Relaxed crystal structures

Sc3VO6 (R-3), relaxed in r2SCAN+U:
{"group": "R-3", "cell": {"a": 8.818, "c": 10.244}, "sites": [["Sc", "18f", 0.0427, 0.2678, 0.2046], ["V", "3a", 0, 0, 0], ["V", "3b", 0, 0, 0.5], ["O", "18f", 0.0243, 0.2101, 0.4002], ["O", "18f", 0.027, 0.1873, 0.8768]]}

Sc3VO6 (Ia-3), relaxed in r2SCAN+U:
{"group": "Ia-3", "cell": {"a": 9.734}, "sites": [["V", "8b", 0.25, 0.25, 0.25], ["Sc", "24d", 0.9615, 0, 0.25], ["O", "48e", 0.3885, 0.1579, 0.3804]]}

SrBi6V4O20 (P-1), relaxed in r2SCAN+U:
{"group": "P-1", "cell": {"a": 7.147, "b": 7.953, "c": 9.387, "alpha": 106.65, "beta": 93.78, "gamma": 112.66}, "sites": [["Sr", "1a", 0, 0, 0], ["Bi", "2i", 0.2009, 0.7108, 0.6705], ["Bi", "2i", 0.3439, 0.1264, 0.5191], ["Bi", "2i", 0.4237, 0.7914, 0.0712], ["V", "2i", 0.0532, 0.2751, 0.7596], ["V", "2i", 0.3446, 0.3945, 0.2608], ["O", "2i", 0.0537, 0.792, 0.4259], ["O", "2i", 0.106, 0.2436, 0.2742], ["O", "2i", 0.1293, 0.831, 0.1443], ["O", "2i", 0.1689, 0.5254, 0.8365], ["O", "2i", 0.2322, 0.1808, 0.7575], ["O", "2i", 0.3345, 0.9098, 0.8959], ["O", "2i", 0.3539, 0.3046, 0.0751], ["O", "2i", 0.374, 0.6311, 0.3144], ["O", "2i", 0.4457, 0.9639, 0.6283], ["O", "2i", 0.4686, 0.6253, 0.6303]]}

Al4V2O9 (P-3c1), relaxed in r2SCAN+U:
{"group": "P-3c1", "cell": {"a": 4.873, "c": 13.247}, "sites": [["Al", "4d", "1/3", "2/3", 0.018], ["Al", "4d", "1/3", "2/3", 0.3158], ["V", "4c", 0, 0, 0.1458], ["O", "6f", 0.3191, 0, 0.25], ["O", "12g", 0.027, 0.3766, 0.9185]]}

Li3Ti2V3O10 (C2/m), relaxed in r2SCAN+U:
{"group": "C2/m", "cell": {"a": 5.145, "b": 14.638, "c": 5.186, "beta": 110.06}, "sites": [["Li", "2a", 0, 0, 0], ["Li", "4g", 0, 0.2051, 0], ["Ti", "4h", 0, 0.1023, 0.5], ["V", "2d", 0, 0.5, 0.5], ["V", "4h", 0, 0.3028, 0.5], ["O", "4i", 0.2273, 0, 0.7044], ["O", "8j", 0.2253, 0.2022, 0.7192], ["O", "8j", 0.2459, 0.0998, 0.282]]}
